Relaxed structures: Fm-3m RbBr(110) on Pnnm InS(100)

4 cells of RbBr(110) on 3 of InS(100), with [1-11] along [01-1]; the film is strained by −0.1% and −4.4% in the plane and +1.5% along its normal. The learned potential PET-MAD placed the film on the substrate, for up to three pairs of terminations. DFT then relaxed up to 6 Å on each side of the interface, with the rest of the substrate held and the rest of the film rigid, and the same atoms of each slab alone.

The interface (32 Br, 60 In, 32 Rb and 60 S atoms), relaxed in r2SCAN+rVV10:
184
Lattice="3.9544 10.6999 0 -11.8632 0 0 0 0 60.48" pbc="T T F"
S -7.904 6.6 7.617
S -3.95 6.6 7.617
S 0.004 6.6 7.617
In -5.927 6.918 8.951
In -1.973 6.918 8.951
In 1.982 6.918 8.951
S -5.928 9.19 10.102
S -1.973 9.19 10.102
S 1.981 9.19 10.102
In -9.892 4.712 10.816
In -5.937 4.712 10.816
In -1.983 4.712 10.816
In -7.905 9.355 11.659
In -3.951 9.355 11.659
In 0.004 9.355 11.659
S -7.915 3.404 11.821
S -3.96 3.404 11.821
S -0.006 3.404 11.821
S -7.904 6.921 12.478
S -3.949 6.921 12.478
S 0.005 6.921 12.478
In -7.91 1.146 12.956
In -3.955 1.146 12.956
In -0.001 1.146 12.956
In -5.926 6.64 14.089
In -1.972 6.64 14.089
In 1.982 6.64 14.089
S -9.886 1.636 14.519
S -5.932 1.636 14.519
S -1.977 1.636 14.519
S -5.932 9.064 14.688
S -1.977 9.064 14.688
S 1.977 9.064 14.688
In -9.886 4.075 15.163
In -5.932 4.075 15.163
In -1.977 4.075 15.163
In -7.909 9.425 16.287
In -3.954 9.425 16.287
In 0 9.425 16.287
S -7.909 3.714 16.762
S -3.954 3.714 16.762
S 0 3.714 16.762
S -7.909 6.986 16.932
S -3.954 6.986 16.932
S 0 6.986 16.932
In -7.909 1.275 17.407
In -3.954 1.275 17.407
In 0 1.275 17.407
In -5.932 6.625 18.531
In -1.977 6.625 18.531
In 1.977 6.625 18.531
S -9.886 1.636 19.006
S -5.932 1.636 19.006
S -1.977 1.636 19.006
S -5.932 9.064 19.175
S -1.977 9.064 19.175
S 1.977 9.064 19.175
In -9.886 4.075 19.651
In -5.932 4.075 19.651
In -1.977 4.075 19.651
In -7.909 9.425 20.775
In -3.954 9.425 20.775
In 0 9.425 20.775
S -7.909 3.714 21.25
S -3.954 3.714 21.25
S 0 3.714 21.25
S -7.909 6.986 21.419
S -3.954 6.986 21.419
S 0 6.986 21.419
In -7.909 1.275 21.895
In -3.954 1.275 21.895
In 0 1.275 21.895
In -5.932 6.625 23.018
In -1.977 6.625 23.018
In 1.977 6.625 23.018
S -9.886 1.636 23.494
S -5.932 1.636 23.494
S -1.977 1.636 23.494
S -5.932 9.064 23.663
S -1.977 9.064 23.663
S 1.977 9.064 23.663
In -9.886 4.075 24.139
In -5.932 4.075 24.139
In -1.977 4.075 24.139
In -7.909 9.425 25.262
In -3.954 9.425 25.262
In 0 9.425 25.262
S -7.91 3.72 25.717
S -3.954 3.717 25.718
S 0.002 3.716 25.721
S -7.906 7.022 26.001
S -3.958 7.016 25.983
S 0.004 7.024 26.012
In -7.907 1.294 26.369
In -3.954 1.293 26.377
In 0.005 1.292 26.384
In -5.926 6.497 27.546
In -1.987 6.526 27.561
In 1.985 6.497 27.568
S -9.874 1.584 27.977
S -5.937 1.599 27.97
S -1.976 1.601 27.971
S -2.01 8.758 28.728
In -5.936 4.006 28.831
In -1.968 4.016 28.821
S 1.99 8.722 28.758
In -9.878 3.995 28.863
S -5.902 8.641 28.874
In -7.883 10.001 29.702
In -0.008 10.055 29.664
In -3.965 10.079 29.753
S -7.893 3.836 30.391
S -0.009 3.821 30.373
S -3.947 3.876 30.362
In 0.057 1.518 31.504
In -3.967 1.593 31.463
In -7.913 1.597 31.664
S -1.981 1.062 32.715
S -5.871 1.362 32.911
S -9.914 1.523 32.992
Rb -9.717 4.394 35.641
Br -3.784 4.497 35.636
Br 0.219 7.119 35.598
Br -7.705 9.844 35.668
Rb -1.685 9.859 35.699
Br -7.721 1.764 35.817
Rb -5.728 7.181 35.777
Rb -1.764 1.86 35.885
Rb -1.757 5.829 38.049
Rb 2.172 8.465 38.047
Rb -9.704 0.443 38.129
Rb -5.704 3.155 38.102
Br -7.725 5.792 38.064
Br -3.714 8.507 38.088
Br -3.751 0.452 38.152
Br 0.253 3.178 38.151
Br -7.695 1.804 40.583
Rb -1.763 1.804 40.583
Rb -9.672 4.479 40.583
Br -3.74 4.479 40.583
Rb -5.718 7.154 40.583
Br 0.214 7.154 40.583
Br -7.695 9.828 40.583
Rb -1.763 9.828 40.583
Rb -9.672 0.466 43.043
Br -3.74 0.466 43.043
Rb -5.718 3.141 43.043
Br 0.214 3.141 43.043
Br -7.695 5.816 43.043
Rb -1.763 5.816 43.043
Br -3.74 8.491 43.043
Rb 2.191 8.491 43.043
Br -7.695 1.804 45.503
Rb -1.763 1.804 45.503
Rb -9.672 4.479 45.503
Br -3.74 4.479 45.503
Rb -5.718 7.154 45.503
Br 0.214 7.154 45.503
Br -7.695 9.828 45.503
Rb -1.763 9.828 45.503
Rb -9.672 0.466 47.963
Br -3.74 0.466 47.963
Rb -5.718 3.141 47.963
Br 0.214 3.141 47.963
Br -7.695 5.816 47.963
Rb -1.763 5.816 47.963
Br -3.74 8.491 47.963
Rb 2.191 8.491 47.963
Br -7.697 1.804 50.459
Rb -1.756 1.807 50.453
Rb -9.665 4.482 50.453
Br -3.742 4.479 50.459
Rb -5.71 7.157 50.453
Br 0.212 7.154 50.459
Br -7.697 9.829 50.459
Rb -1.756 9.832 50.453
Rb -9.672 0.463 52.822
Br -3.731 0.473 52.836
Rb -5.718 3.138 52.822
Br 0.223 3.147 52.836
Br -7.686 5.822 52.836
Rb -1.764 5.813 52.822
Br -3.731 8.498 52.836
Rb 2.191 8.488 52.822

The strained slab of Fm-3m RbBr(110) alone (32 Br and 32 Rb atoms), relaxed in r2SCAN+rVV10:
64
Lattice="3.9544 10.6999 0 -11.8632 0 0 0 0 30.24" pbc="T T F"
Br 0.283 7.077 6.55
Br -7.626 1.722 6.555
Rb -1.795 1.887 6.592
Rb -9.624 4.382 6.579
Br -3.76 4.573 6.552
Rb -5.75 7.234 6.587
Rb -1.701 9.754 6.592
Br -7.71 9.931 6.557
Rb -5.698 3.151 8.936
Br -7.691 5.819 8.935
Rb -1.743 5.827 8.942
Rb 2.211 8.496 8.925
Rb -9.65 0.477 8.952
Br -3.727 0.47 8.951
Br 0.224 3.144 8.97
Br -3.731 8.501 8.961
Br -7.685 1.812 11.438
Rb -1.754 1.812 11.438
Rb -9.662 4.487 11.438
Br -3.731 4.487 11.438
Rb -5.708 7.162 11.438
Br 0.224 7.162 11.438
Br -7.685 9.837 11.438
Rb -1.754 9.837 11.438
Rb -9.662 0.475 13.898
Br -3.731 0.475 13.898
Rb -5.708 3.15 13.898
Br 0.224 3.15 13.898
Br -7.685 5.825 13.898
Rb -1.754 5.825 13.898
Br -3.731 8.5 13.898
Rb 2.201 8.5 13.898
Br -7.685 1.812 16.358
Rb -1.754 1.812 16.358
Rb -9.662 4.487 16.358
Br -3.731 4.487 16.358
Rb -5.708 7.162 16.358
Br 0.224 7.162 16.358
Br -7.685 9.837 16.358
Rb -1.754 9.837 16.358
Rb -9.662 0.475 18.817
Br -3.731 0.475 18.817
Rb -5.708 3.15 18.817
Br 0.224 3.15 18.817
Br -7.685 5.825 18.817
Rb -1.754 5.825 18.817
Br -3.731 8.5 18.817
Rb 2.201 8.5 18.817
Br -7.687 1.813 21.314
Rb -1.746 1.816 21.308
Rb -9.655 4.491 21.308
Br -3.733 4.488 21.314
Rb -5.701 7.166 21.308
Br 0.222 7.163 21.314
Br -7.687 9.838 21.314
Rb -1.746 9.841 21.308
Rb -9.663 0.471 23.677
Br -3.722 0.481 23.691
Rb -5.708 3.147 23.677
Br 0.233 3.156 23.691
Br -7.676 5.831 23.691
Rb -1.754 5.821 23.677
Br -3.722 8.506 23.691
Rb 2.2 8.496 23.677
